Relaxed structures: Nb(110) on Zr-ended CaZrO3(010) (orthorhombic perovskite structure)

The metal film is strained to fit the substrate, and the learned potential PET-MAD placed it. DFT then relaxed the substrate's upper half and the film's two nearest planes, with the rest of the film rigid.

The substrate's slab alone (16 Ca, 48 O and 16 Zr atoms), relaxed in r2SCAN+rVV10:
80
Lattice="0 5.7553 0 -11.1295 0 0 0 0 34.63" pbc="T T F"
O -7.806 2.582 5.5
O -2.242 2.582 5.5
O -6.106 5.46 5.5
O -0.542 5.46 5.5
Ca -8.213 0.357 5.663
Ca -2.648 0.357 5.663
Ca -5.7 3.235 5.663
Ca -0.135 3.235 5.663
O -10.09 1.773 7.01
O -4.525 1.773 7.01
O -9.388 4.651 7.01
O -3.823 4.651 7.01
Zr -11.111 0.017 7.43
Zr -5.546 0.017 7.43
Zr -8.366 2.894 7.43
Zr -2.801 2.894 7.43
O -7.308 1.076 7.862
O -1.744 1.076 7.862
O -6.604 3.954 7.862
O -1.04 3.954 7.862
O -10.53 0.243 9.471
O -4.966 0.243 9.471
Ca -5.633 2.574 9.476
Ca -0.068 2.574 9.476
O -8.947 3.121 9.471
O -3.382 3.121 9.471
Ca -8.279 5.451 9.476
Ca -2.714 5.451 9.476
O -7.251 1.15 11
O -1.686 1.15 11
O -6.661 4.028 11
O -1.097 4.028 11
Zr -8.351 2.876 11.458
Zr -2.786 2.876 11.458
Zr -11.126 5.753 11.459
Zr -5.561 5.753 11.459
O -10.034 1.729 11.929
O -4.469 1.729 11.929
O -9.443 4.607 11.929
O -3.878 4.607 11.929
Ca -8.423 0.3 13.466
Ca -2.859 0.3 13.466
O -7.742 2.635 13.466
O -2.177 2.635 13.466
Ca -11.053 3.178 13.466
Ca -5.488 3.178 13.466
O -6.17 5.513 13.466
O -0.605 5.513 13.466
O -10.001 1.696 14.967
O -4.437 1.696 14.967
O -9.476 4.574 14.966
O -3.911 4.574 14.966
Zr -5.567 0.015 15.444
Zr -0.002 0.015 15.444
Zr -8.345 2.892 15.444
Zr -2.78 2.892 15.444
O -7.23 1.172 15.947
O -1.665 1.172 15.947
O -6.682 4.049 15.948
O -1.117 4.049 15.948
O -10.495 0.221 17.46
O -4.93 0.221 17.46
O -8.982 3.099 17.46
O -3.417 3.099 17.46
Ca -5.721 2.624 17.583
Ca -0.157 2.624 17.583
Ca -8.19 5.502 17.583
Ca -2.625 5.502 17.583
O -7.146 1.303 19.013
O -1.581 1.303 19.013
O -6.766 4.181 19.013
O -1.201 4.181 19.013
Zr -8.476 2.866 19.369
Zr -2.911 2.866 19.369
Zr -11.001 5.743 19.369
Zr -5.436 5.743 19.369
O -10.056 1.756 19.832
O -4.492 1.756 19.832
O -9.42 4.634 19.832
O -3.855 4.634 19.832

The strained film alone (32 Nb atoms), relaxed in r2SCAN+rVV10:
32
Lattice="0 5.7553 0 -11.1295 0 0 0 0 34.63" pbc="T T F"
Nb -0.564 0.24 22.157
Nb -8.911 0.959 22.157
Nb -6.129 1.679 22.157
Nb -3.346 2.398 22.157
Nb -0.564 3.117 22.157
Nb -8.911 3.837 22.157
Nb -6.129 4.556 22.157
Nb -3.346 5.276 22.157
Nb -4.737 0.6 24.327
Nb -1.954 1.32 24.327
Nb -10.302 2.039 24.327
Nb -7.519 2.759 24.327
Nb -4.737 3.478 24.327
Nb -1.954 4.198 24.327
Nb -10.302 4.917 24.327
Nb -7.519 5.636 24.327
Nb -0.564 0.243 26.641
Nb -8.911 0.962 26.641
Nb -6.129 1.681 26.641
Nb -3.346 2.401 26.641
Nb -0.564 3.12 26.641
Nb -8.911 3.84 26.641
Nb -6.129 4.559 26.641
Nb -3.346 5.279 26.641
Nb -4.737 0.602 28.971
Nb -1.955 1.322 28.971
Nb -10.302 2.041 28.971
Nb -7.52 2.761 28.971
Nb -4.737 3.48 28.971
Nb -1.955 4.199 28.971
Nb -10.302 4.919 28.971
Nb -7.52 5.638 28.971
